Relaxed crystal structures

RbBa2Ta3O10 (P4/mmm), relaxed in r2SCAN+rVV10:
{"group": "P4/mmm", "cell": {"a": 3.946, "c": 15.583}, "sites": [["Rb", "1a", 0, 0, 0], ["Ba", "2g", 0, 0, 0.3544], ["Ta", "1d", 0.5, 0.5, 0.5], ["Ta", "2h", 0.5, 0.5, 0.206], ["O", "2e", 0, 0.5, 0.5], ["O", "2h", 0.5, 0.5, 0.0929], ["O", "2h", 0.5, 0.5, 0.3736], ["O", "4i", 0, 0.5, 0.2316]]}

BaBAsO5 (P3121), relaxed in r2SCAN+rVV10:
{"group": "P3_121", "cell": {"a": 7.28, "c": 7.1}, "sites": [["Ba", "3a", 0.3907, 0, "1/3"], ["B", "3a", 0.9031, 0, "1/3"], ["As", "3b", 0.3966, 0, "5/6"], ["O", "3b", 0.9708, 0, "5/6"], ["O", "6c", 0.1453, 0.3242, 0.0234], ["O", "6c", 0.151, 0.5861, 0.3164]]}
